Relaxed structures from a DFT study of these cases:
- N on O's site with added H near the interface of amorphous HfO2 on amorphous In3GaZn2O8
- N on O's site near the interface of amorphous HfO2 on amorphous In3GaZn2O8

They can include metastable forms and reference structures, such as a clean host or a free molecule. Learned potentials proposed many of the starting structures, and made any amorphous part.

A periodic cell (Ga10HHf40In30NO159Zn20, charge +3, net moment 1 μB), relaxed in r2SCAN:
261
Lattice="11 0 0 0 11 0 0 0 26.6804" pbc="T T T"
O 4.362 5.751 0.331
In 1.735 9.258 0.267
O 5.066 0.043 0.516
O 3.489 8.284 0.733
Ga 0.866 4.082 0.763
In 9.657 1.853 0.923
O 10.556 5.423 0.93
Zn 5.125 1.915 1.017
O 0.387 7.848 1.155
O 7.006 5.314 1.423
Zn 6.925 7.41 1.413
O 7.471 9.655 1.461
O 8.869 7.342 1.594
In 9.657 9.392 1.793
In 1.988 0.98 1.863
In 4.901 9.529 1.947
O 0.759 10.275 1.949
O 0.624 2.614 1.974
O 1.959 5.082 1.994
In 3.683 6.551 2.104
Zn 7.26 0.447 2.184
In 8.883 5.287 2.325
O 9.28 0.432 2.449
O 3.604 2.232 2.363
Ga 0.741 6.49 2.401
O 6.391 2.282 2.53
Zn 5.924 4.143 2.453
O 9.131 3.22 2.749
O 5.418 7.638 2.764
O 3.196 10.485 2.946
Zn 3.037 3.867 3.21
O 2.127 7.364 3.311
O 4.606 5.059 3.474
O 5.875 10.72 3.509
Zn 4.399 0.957 3.703
O 10.538 5.899 3.67
In 1.615 9.303 3.721
Zn 7.743 2.426 3.945
O 10.302 9.13 3.902
In 10.931 3.479 3.969
O 7.904 5.647 4.249
In 10.027 0.208 4.43
O 0.658 1.517 4.626
In 5.82 6.6 4.64
In 9.279 7.397 4.662
O 1.899 4.038 4.812
O 8.083 0.714 4.94
O 7.324 8.097 4.931
In 6.72 9.973 5.288
O 3.738 1.498 5.399
O 7.071 3.101 5.656
O 9.807 3.776 5.681
O 3.904 7.005 5.682
O 1.86 9.292 5.787
Ga 8.069 4.673 5.863
In 2.053 2.371 6.123
In 2.621 5.498 6.204
O 4.777 9.762 6.28
H 0.285 0.504 6.428
O 6.235 5.472 6.353
Ga 3.393 8.546 6.542
O 9.932 7.883 6.569
O 10.509 10.934 6.558
Ga 4.315 0.458 6.809
Zn 5.459 3.574 6.785
In 7.649 1.453 6.935
Zn 0.378 9.075 7.009
O 7.486 10.377 7.211
O 3.612 3.987 7.29
O 5.598 1.59 7.424
O 8.715 5.304 7.519
O 1.014 5.514 7.467
In 10.519 3.994 7.711
O 0.935 2.25 7.875
Ga 9.109 7.052 7.946
N 2.85 0.286 8.039
O 9.115 2.289 8.096
Zn 6.381 6.026 8.169
O 2.801 8.094 8.239
In 10.198 0.482 8.633
O 7.497 7.559 8.743
O 6.255 4.037 8.756
O 0.451 9.732 8.872
Zn 1.426 6.698 8.993
In 6.978 9.667 9.074
O 10.382 6.989 9.294
Zn 5.399 1.302 9.418
In 4.235 4.409 9.446
Zn 2.008 1.899 9.47
O 4.934 10.373 9.589
O 7.273 1.206 9.719
In 2.556 9.676 9.655
In 7.958 3.343 9.763
O 10.012 4.206 9.811
O 5.227 6.368 9.796
O 9.002 10 9.765
O 3.919 2.404 9.856
O 2.617 5.589 10.197
Ga 10.453 8.754 10.276
O 10.409 1.178 10.543
O 1.326 7.996 10.691
O 2.274 0.412 10.785
Ga 9.76 5.872 10.788
In 6.969 7.038 10.987
In 3.753 7.108 11.14
O 6.621 9.078 11.148
O 1.605 2.921 11.186
O 7.961 5.222 11.154
In 8.477 0.548 11.296
O 9.127 7.623 11.338
In 10.555 3.01 11.635
O 3.541 9.094 11.591
Ga 5.133 10.098 11.589
O 8.45 2.672 11.787
Zn 0.72 0.347 11.892
In 3.565 1.903 11.943
O 4.03 4.037 12.104
In 2.007 4.747 12.104
O 10.781 9.64 12.072
O 5.434 0.881 12.219
O 10.846 5.214 12.178
O 5.389 6.73 12.543
In 1.317 8.303 12.793
Zn 8.012 4.195 12.921
O 2.575 6.561 13.144
In 9.103 8.748 13.12
O 8.076 10.665 13.098
O 10.785 1.484 13.169
Ga 4.962 5.07 13.275
O 2.615 0.963 13.567
O 5.207 9.839 13.652
O 6.391 4.121 13.863
O 10.684 7.466 13.878
O 1.202 3.892 13.954
Zn 5.858 8.025 14.001
O 7.703 7.636 14.078
Hf 6.335 0.447 14.222
Zn 3.381 10.325 14.328
O 9.222 4.495 14.416
Hf 10.953 5.558 14.38
Zn 9.758 0.653 14.687
Hf 1.187 1.984 14.682
O 2.231 8.741 14.654
O 4.274 5.295 15.002
O 5.208 1.965 15.128
O 0.462 10.887 15.345
O 8.029 0.599 15.406
Hf 3.12 6.989 15.358
Zn 8.245 6.712 15.624
O 10.458 2.345 15.699
O 4.87 7.987 15.684
Hf 5.776 3.949 15.833
O 1.447 5.921 15.822
O 5.823 10.762 16.14
O 2.455 2.351 16.218
O 9.941 5.912 16.294
O 3.101 10.698 16.27
Hf 9.321 3.786 16.403
O 6.833 5.548 16.445
O 7.468 2.919 16.49
Hf 1.348 9.727 16.672
Hf 4.297 1.204 16.837
O 7.607 8.022 17.039
Hf 5.771 9.004 17.189
O 2.48 7.828 17.279
Hf 7.772 0.978 17.352
O 4.55 3.472 17.376
O 10.776 8.298 17.367
O 0.162 4.118 17.584
Hf 0.652 6.433 17.665
O 9.463 10.742 17.662
Hf 2.077 3.339 17.896
O 8.668 4.735 18.203
O 5.912 1.303 18.28
O 9.235 2.163 18.253
Hf 9.03 8.851 18.327
Hf 6.934 6.179 18.366
O 5.283 7.424 18.447
O 4.466 9.937 18.523
O 7.207 10.079 18.523
O 1.281 10.686 18.461
O 3.355 1.867 18.667
O 2.182 5.212 18.717
O 0.909 2.169 19.119
Hf 10.498 0.582 19.231
O 6.088 4.763 19.315
Hf 5.226 2.981 19.445
Hf 3.563 8.19 19.389
Hf 10.162 3.679 19.471
O 10.669 5.863 19.489
O 8.345 7.205 19.463
O 1.47 7.732 19.731
O 10.005 9.517 19.988
Hf 2.504 0.68 20.095
Hf 5.909 10.723 20.059
O 6.825 2.393 20.49
O 4.516 1.064 20.721
O 9.852 1.954 20.71
O 8.736 4.478 20.697
Hf 1.542 5.802 20.651
O 3.627 6.603 20.652
O 2.711 9.712 20.733
O 5.081 9.06 20.904
O 0.642 0.191 21.004
O 4.296 3.716 21.121
O 0.522 4.002 21.055
Hf 9.289 6.341 21.13
Hf 0.689 9.084 21.201
O 7.333 10.669 21.409
O 2.307 1.933 21.719
O 0.096 6.982 21.864
Hf 7.503 3.463 21.964
Hf 0.331 2.131 22.104
O 8.038 7.622 22.077
Hf 4.412 5.511 22.22
O 6.431 5.2 22.359
O 2.274 5.652 22.537
Hf 4.161 2.166 22.648
Hf 3.912 9.14 22.595
Hf 8.217 9.532 22.675
O 1.965 8.568 22.817
O 10.235 9.408 22.802
O 4.21 0.043 23.104
O 8.879 5.369 23.063
O 6.204 2.367 23.248
O 8.908 2.617 23.271
O 4.819 7.375 23.267
O 4.046 4.069 23.618
O 0.623 0.677 23.723
O 0.456 3.257 23.822
Hf 7.278 6.585 23.786
Hf 1.369 6.874 23.834
O 7.294 8.639 24.271
O 8.632 10.925 24.275
Hf 9.741 4.216 24.534
O 3.234 1.848 24.555
Hf 7.532 1.721 24.679
Hf 10.529 10.252 24.695
O 3.761 9.203 24.849
O 6.157 0.189 24.922
O 10.949 5.912 24.906
O 5.778 5.806 24.991
O 2.822 6.31 25.057
Hf 4.154 0.124 25.241
O 0.608 8.502 25.248
Hf 1.2 1.912 25.258
O 8.093 3.506 25.513
O 8.427 6.26 25.488
Hf 3.883 4.325 25.593
Hf 4.51 7.39 25.585
Hf 7.318 9.889 26.065
O 10.87 0.583 26.203
O 10.646 3.15 26.216
O 9.32 9.15 26.215
O 5.353 3.164 26.292
O 2.217 3.488 26.324
Zn 6.801 4.707 26.29
Hf 10.048 7.114 26.348
O 2.403 0.303 26.482
O 6.046 8.319 26.568
O 7.928 0.978 26.668

A periodic cell (Ga10HHf40In30NO159Zn20, charge +4), relaxed in r2SCAN:
261
Lattice="11 0 0 0 11 0 0 0 26.6804" pbc="T T T"
O 7.885 0.965 0.011
O 4.337 5.77 0.338
In 1.672 9.287 0.275
O 5.019 0.072 0.542
Ga 0.802 4.139 0.725
O 3.425 8.301 0.716
In 9.611 1.876 0.942
O 10.421 5.461 0.861
Zn 4.962 1.947 1.069
O 0.256 7.845 1.178
O 6.996 5.416 1.396
Zn 6.879 7.502 1.548
O 7.375 9.663 1.468
In 9.608 9.405 1.8
O 0.536 2.686 1.919
O 1.89 5.129 1.945
O 0.661 10.279 1.89
In 1.834 1.025 1.982
In 4.769 9.564 1.968
Zn 7.13 0.5 2.082
In 3.603 6.564 2.095
O 8.716 7.46 2.22
In 8.838 5.24 2.342
O 9.146 0.419 2.42
O 3.516 2.223 2.421
Zn 5.872 4.214 2.366
Ga 0.67 6.493 2.434
O 6.362 2.352 2.472
O 9.084 3.189 2.786
O 5.294 7.682 2.795
O 3.078 10.492 2.956
Zn 2.987 3.866 3.277
O 2.048 7.403 3.297
O 4.565 5.075 3.454
O 5.755 10.793 3.482
O 10.485 5.808 3.657
In 1.48 9.322 3.675
Zn 4.213 0.936 3.833
Zn 7.621 2.46 3.949
In 10.971 3.497 3.981
O 10.263 9.204 3.984
O 0.652 1.341 4.239
O 7.806 5.589 4.268
In 9.863 0.271 4.422
In 9.047 7.432 4.451
In 5.679 6.588 4.685
O 1.846 4.019 4.784
O 7.918 0.734 4.924
O 7.12 8.103 4.981
In 6.543 9.999 5.295
O 3.465 1.439 5.493
O 7.056 3.119 5.724
O 9.8 3.663 5.682
O 3.765 6.994 5.716
O 1.765 9.492 5.747
Ga 8.118 4.659 5.863
In 1.49 1.081 6.172
In 2.611 5.288 6.218
O 6.235 5.488 6.405
O 9.791 7.742 6.392
O 4.644 9.845 6.352
O 10.515 0.124 6.477
Ga 3.263 8.587 6.474
Zn 10.963 9.194 6.534
Ga 4.208 0.568 6.945
Zn 5.522 3.627 6.875
In 7.665 1.425 6.95
O 7.425 10.363 7.186
O 5.591 1.647 7.431
O 3.843 4.244 7.505
O 8.753 5.24 7.526
O 1.052 5.508 7.53
In 10.587 3.977 7.685
Ga 9.157 6.994 7.905
N 2.634 0.341 8.021
O 0.886 2.229 7.954
O 9.116 2.312 8.098
Zn 6.379 6.063 8.208
O 2.684 8.264 8.22
H 1.206 9.143 8.396
In 10.317 0.556 8.544
O 0.305 9.508 8.562
O 6.324 4.064 8.843
O 7.576 7.538 8.759
Zn 1.476 6.72 9.014
In 7.112 9.65 9.084
O 10.42 6.955 9.271
Zn 5.519 1.338 9.446
Zn 2.142 1.83 9.378
In 4.317 4.446 9.574
In 3.02 9.797 9.636
O 7.375 1.154 9.684
O 9.137 10.01 9.722
O 5.112 10.391 9.654
In 8.04 3.36 9.752
O 10.082 4.194 9.8
O 5.285 6.436 9.848
O 4.013 2.386 9.874
O 2.662 5.659 10.244
Ga 10.492 8.718 10.259
O 10.54 1.122 10.505
O 1.361 8.127 10.644
O 2.363 0.41 10.775
Ga 9.822 5.851 10.776
In 7.05 7.032 11.017
O 1.706 2.899 11.064
O 8.035 5.218 11.177
In 3.817 7.12 11.23
O 6.801 9.085 11.195
In 8.607 0.53 11.269
O 9.223 7.615 11.34
In 10.648 2.985 11.562
O 3.696 9.126 11.596
O 8.544 2.65 11.741
Ga 5.323 10.096 11.661
Zn 0.829 0.33 11.915
In 3.659 1.898 11.956
O 4.094 4.053 12.057
In 2.054 4.73 12.087
O 10.821 9.667 12.094
O 5.527 0.897 12.244
O 10.917 5.184 12.155
O 5.472 6.721 12.576
In 1.325 8.286 12.774
Zn 8.073 4.142 12.911
O 10.836 1.488 13.135
O 2.629 6.566 13.114
In 9.148 8.762 13.115
O 8.171 10.713 13.095
Ga 5.035 5.052 13.272
O 2.62 0.925 13.509
O 5.292 9.841 13.678
O 6.423 4.022 13.814
O 1.27 3.846 13.898
O 10.722 7.423 13.855
Zn 5.916 8.009 14.038
O 7.76 7.65 14.069
Hf 6.399 0.451 14.27
Zn 3.43 10.309 14.326
O 9.241 4.499 14.407
Hf 10.996 5.514 14.367
Zn 9.771 0.667 14.625
O 2.266 8.735 14.619
Hf 1.222 1.948 14.698
O 4.332 5.284 14.983
O 5.196 1.924 15.11
Hf 3.151 6.983 15.347
O 8.095 0.471 15.434
O 0.494 10.925 15.352
O 10.447 2.392 15.637
Zn 8.318 6.708 15.593
O 4.902 7.974 15.682
Hf 5.814 3.899 15.803
O 1.503 5.872 15.796
O 2.473 2.349 16.216
O 5.867 10.757 16.179
O 10.005 5.912 16.25
O 3.123 10.695 16.254
O 7.477 2.814 16.418
Hf 9.27 3.827 16.445
O 6.954 5.457 16.387
Hf 1.374 9.719 16.683
Hf 4.341 1.175 16.859
O 7.659 7.952 17.046
O 2.489 7.82 17.238
Hf 5.829 8.942 17.208
Hf 7.805 0.926 17.357
O 4.626 3.417 17.36
O 10.808 8.284 17.355
O 0.171 4.096 17.571
Hf 0.669 6.412 17.629
O 9.502 10.705 17.675
Hf 2.068 3.32 17.9
O 9.281 2.119 18.216
O 8.659 4.676 18.227
O 5.951 1.271 18.32
Hf 7.072 6.064 18.344
Hf 9.065 8.819 18.337
O 5.332 7.388 18.438
O 4.503 9.911 18.513
O 7.243 10.033 18.523
O 1.314 10.668 18.462
O 3.377 1.859 18.669
O 2.204 5.195 18.692
O 0.927 2.145 19.119
Hf 10.519 0.574 19.233
O 6.042 4.785 19.329
Hf 5.239 2.979 19.446
Hf 10.115 3.69 19.442
Hf 3.63 8.165 19.398
O 10.708 5.881 19.481
O 8.366 7.197 19.488
O 1.524 7.736 19.735
O 10.04 9.491 19.995
Hf 5.922 10.703 20.041
Hf 2.528 0.674 20.099
O 6.859 2.445 20.488
Hf 1.56 5.789 20.617
O 3.653 6.568 20.638
O 4.549 1.056 20.728
O 9.854 1.954 20.696
O 8.758 4.501 20.737
O 2.744 9.715 20.741
O 5.102 9.041 20.909
O 0.661 0.19 21.005
O 0.526 4 21.03
O 4.308 3.699 21.132
Hf 9.315 6.362 21.137
Hf 0.722 9.082 21.19
O 7.356 10.684 21.384
O 2.322 1.933 21.715
O 0.127 6.993 21.865
Hf 7.51 3.492 21.989
Hf 0.346 2.142 22.078
O 8.053 7.629 22.091
Hf 4.422 5.501 22.212
O 6.434 5.212 22.37
O 2.286 5.635 22.517
Hf 3.929 9.156 22.604
Hf 4.161 2.167 22.66
Hf 8.216 9.542 22.662
O 1.984 8.583 22.827
O 10.229 9.419 22.803
O 4.201 0.058 23.122
O 8.863 5.376 23.09
O 6.206 2.368 23.251
O 8.899 2.61 23.287
O 4.814 7.374 23.27
O 4.055 4.068 23.625
O 0.617 0.674 23.733
O 0.449 3.248 23.807
Hf 7.262 6.603 23.788
Hf 1.398 6.872 23.781
O 7.247 8.663 24.253
O 8.605 10.917 24.291
Hf 9.736 4.182 24.514
O 3.22 1.864 24.573
Hf 7.508 1.721 24.692
Hf 10.511 10.271 24.688
O 10.962 5.907 24.84
O 6.126 0.199 24.945
O 3.772 9.211 24.856
O 5.772 5.816 24.997
O 2.824 6.309 25.046
O 0.584 8.499 25.243
Hf 4.116 0.137 25.269
Hf 1.183 1.91 25.277
O 8.059 3.517 25.511
O 8.422 6.341 25.503
Hf 3.849 4.338 25.593
Hf 4.498 7.395 25.59
Hf 7.286 9.869 26.036
O 10.812 0.598 26.201
O 10.605 3.159 26.194
Hf 10.113 7.101 26.233
O 2.162 3.532 26.298
Zn 6.779 4.726 26.29
O 9.275 9.111 26.258
O 5.307 3.201 26.36
O 2.356 0.33 26.503
O 6.055 8.288 26.591

A periodic cell (Ga10HHf40In30NO159Zn20, charge +4), relaxed in r2SCAN:
261
Lattice="11 0 0 0 11 0 0 0 26.6804" pbc="T T T"
O 7.88 0.948 0.015
O 4.325 5.761 0.338
In 1.69 9.274 0.258
O 5.034 0.045 0.536
Ga 0.819 4.114 0.737
O 3.437 8.282 0.729
In 9.609 1.863 0.938
O 10.473 5.422 0.904
Zn 4.964 1.917 1.072
O 0.343 7.827 1.151
O 6.974 5.361 1.414
Zn 6.885 7.448 1.457
O 7.378 9.634 1.483
O 8.813 7.37 1.666
In 9.614 9.407 1.776
O 0.539 2.654 1.915
O 0.671 10.254 1.903
In 1.84 0.997 1.983
O 1.905 5.082 1.992
In 4.793 9.53 1.962
Zn 7.136 0.471 2.094
In 3.617 6.534 2.111
In 8.844 5.256 2.329
O 9.152 0.412 2.432
O 3.525 2.191 2.439
Zn 5.857 4.158 2.375
Ga 0.69 6.479 2.413
O 6.377 2.308 2.472
O 9.091 3.204 2.78
O 5.345 7.638 2.759
O 3.093 10.454 2.952
Zn 2.986 3.834 3.302
O 2.07 7.364 3.312
O 4.573 5.039 3.468
O 5.762 10.762 3.488
O 10.463 5.907 3.659
In 1.499 9.283 3.682
Zn 4.21 0.89 3.841
Zn 7.648 2.446 3.94
O 10.231 9.133 3.909
In 10.96 3.452 3.964
O 0.642 1.322 4.222
O 7.846 5.631 4.254
In 9.875 0.201 4.442
In 9.15 7.404 4.587
In 5.736 6.582 4.654
O 1.829 3.945 4.819
O 7.935 0.728 4.925
O 7.204 8.119 4.888
In 6.583 9.987 5.299
O 3.459 1.399 5.501
O 7.041 3.129 5.695
O 9.8 3.693 5.666
O 3.817 6.957 5.662
O 1.82 9.393 5.751
Ga 8.105 4.669 5.863
In 1.471 1.228 6.17
In 2.616 5.295 6.19
O 4.688 9.808 6.34
O 6.279 5.51 6.394
O 10.559 0.133 6.463
O 9.822 7.873 6.493
Ga 3.33 8.523 6.486
Zn 0.128 9.204 6.698
Ga 4.184 0.503 6.948
In 7.615 1.441 6.934
Zn 5.507 3.626 6.859
O 7.456 10.369 7.196
O 5.551 1.617 7.426
O 3.834 4.25 7.487
O 8.786 5.303 7.495
O 1.05 5.562 7.485
In 10.593 4.028 7.669
Ga 9.155 7.045 7.949
N 2.595 0.28 8.009
O 0.869 2.284 7.956
O 9.062 2.368 8.069
Zn 6.367 6.069 8.207
O 2.873 8.133 8.237
H 1.275 10.272 8.371
In 10.196 0.609 8.528
O 0.436 9.784 8.603
O 6.32 4.054 8.817
O 7.558 7.55 8.78
Zn 1.518 6.779 8.96
In 7.105 9.673 9.101
O 10.459 7.042 9.273
Zn 5.508 1.321 9.441
Zn 2.12 1.803 9.367
In 4.3 4.439 9.552
In 3 9.684 9.649
O 7.374 1.107 9.68
In 8.03 3.384 9.748
O 9.152 9.989 9.723
O 5.089 10.374 9.668
O 10.08 4.237 9.784
O 4.003 2.382 9.862
O 5.302 6.402 9.868
O 2.649 5.659 10.241
Ga 10.535 8.773 10.294
O 10.513 1.147 10.5
O 1.39 8.178 10.632
O 2.356 0.371 10.726
Ga 9.843 5.887 10.773
In 7.059 7.046 11.028
O 1.695 2.873 11.077
O 8.05 5.238 11.176
In 3.835 7.089 11.239
O 6.805 9.097 11.215
In 8.603 0.537 11.285
O 9.244 7.633 11.35
In 10.63 3.005 11.55
O 3.703 9.094 11.634
O 8.52 2.667 11.724
Ga 5.31 10.093 11.665
Zn 0.848 0.37 11.916
In 3.652 1.893 11.936
O 4.087 4.046 12.063
In 2.05 4.721 12.082
O 10.843 9.692 12.108
O 5.514 0.895 12.25
O 10.918 5.189 12.152
O 5.485 6.71 12.591
In 1.351 8.299 12.774
Zn 8.067 4.162 12.908
O 10.81 1.502 13.127
O 2.625 6.56 13.118
In 9.166 8.768 13.128
O 8.188 10.722 13.114
Ga 5.033 5.041 13.277
O 2.572 0.897 13.462
O 5.29 9.846 13.692
O 6.422 4.012 13.82
O 1.26 3.845 13.9
O 10.741 7.431 13.851
Zn 5.917 8.012 14.043
O 7.765 7.662 14.073
Hf 6.386 0.458 14.281
Zn 3.424 10.311 14.323
O 9.24 4.505 14.403
Hf 10.998 5.52 14.368
Zn 9.749 0.659 14.615
O 2.266 8.734 14.629
Hf 1.2 1.946 14.698
O 4.325 5.28 14.986
O 5.175 1.925 15.112
O 0.474 10.921 15.345
O 8.078 0.48 15.444
Hf 3.146 6.98 15.352
O 10.432 2.387 15.63
Zn 8.311 6.713 15.597
O 4.897 7.971 15.685
Hf 5.802 3.901 15.81
O 1.498 5.87 15.804
O 2.454 2.349 16.211
O 9.998 5.917 16.25
O 3.106 10.705 16.246
O 5.851 10.763 16.188
O 7.465 2.82 16.424
Hf 9.262 3.829 16.441
O 6.942 5.463 16.383
Hf 1.36 9.72 16.683
Hf 4.325 1.177 16.866
O 7.644 7.955 17.048
O 2.477 7.823 17.243
Hf 5.814 8.945 17.213
Hf 7.789 0.931 17.368
O 4.606 3.415 17.361
O 10.796 8.288 17.358
O 0.156 4.096 17.567
Hf 0.661 6.416 17.639
O 9.485 10.71 17.681
Hf 2.055 3.323 17.899
O 9.266 2.125 18.22
O 8.65 4.686 18.222
O 5.935 1.274 18.331
Hf 7.059 6.072 18.341
Hf 9.052 8.823 18.34
O 5.317 7.39 18.443
O 4.482 9.912 18.513
O 7.225 10.033 18.528
O 1.299 10.675 18.459
O 3.359 1.859 18.671
O 2.187 5.194 18.701
O 0.912 2.151 19.12
Hf 10.504 0.578 19.238
O 6.028 4.784 19.315
Hf 10.105 3.693 19.445
Hf 3.611 8.164 19.405
Hf 5.218 2.982 19.453
O 10.692 5.882 19.483
O 8.35 7.201 19.488
O 1.505 7.736 19.739
O 10.022 9.494 19.998
Hf 5.9 10.697 20.046
Hf 2.509 0.678 20.105
O 6.842 2.464 20.497
Hf 1.541 5.794 20.635
O 3.633 6.57 20.649
O 4.534 1.06 20.732
O 9.84 1.958 20.699
O 8.734 4.502 20.724
O 2.724 9.717 20.746
O 5.077 9.037 20.911
O 0.644 0.192 21.007
O 0.506 4.004 21.037
O 4.286 3.707 21.135
Hf 9.294 6.362 21.138
Hf 0.703 9.083 21.2
O 7.335 10.687 21.384
O 2.304 1.936 21.72
O 0.1 6.992 21.87
Hf 7.499 3.509 22.003
Hf 0.325 2.148 22.091
O 8.035 7.629 22.091
Hf 4.39 5.505 22.23
O 6.406 5.219 22.372
O 2.257 5.651 22.537
Hf 3.899 9.149 22.61
Hf 4.146 2.165 22.661
Hf 8.205 9.545 22.659
O 1.958 8.574 22.833
O 10.216 9.422 22.8
O 4.186 0.049 23.122
O 8.837 5.365 23.078
O 6.193 2.375 23.254
O 8.885 2.619 23.292
O 4.802 7.38 23.282
O 4.03 4.06 23.627
O 0.599 0.683 23.732
O 0.433 3.263 23.815
Hf 7.238 6.604 23.789
Hf 1.342 6.874 23.821
O 7.251 8.665 24.253
O 8.592 10.926 24.279
Hf 9.721 4.202 24.539
O 3.208 1.855 24.571
Hf 7.502 1.721 24.687
Hf 10.498 10.264 24.692
O 6.114 0.202 24.934
O 10.912 5.921 24.898
O 3.731 9.21 24.865
O 5.739 5.802 24.995
O 2.793 6.308 25.055
O 0.561 8.507 25.249
Hf 4.106 0.133 25.267
Hf 1.168 1.91 25.276
O 8.052 3.5 25.53
O 8.38 6.289 25.494
Hf 3.846 4.33 25.598
Hf 4.467 7.39 25.593
Hf 7.27 9.878 26.033
O 10.817 0.589 26.207
O 10.598 3.147 26.197
O 9.268 9.152 26.23
O 2.165 3.518 26.303
Zn 6.77 4.722 26.286
Hf 10.021 7.116 26.335
O 5.293 3.185 26.37
O 2.361 0.328 26.517
O 6.032 8.302 26.56
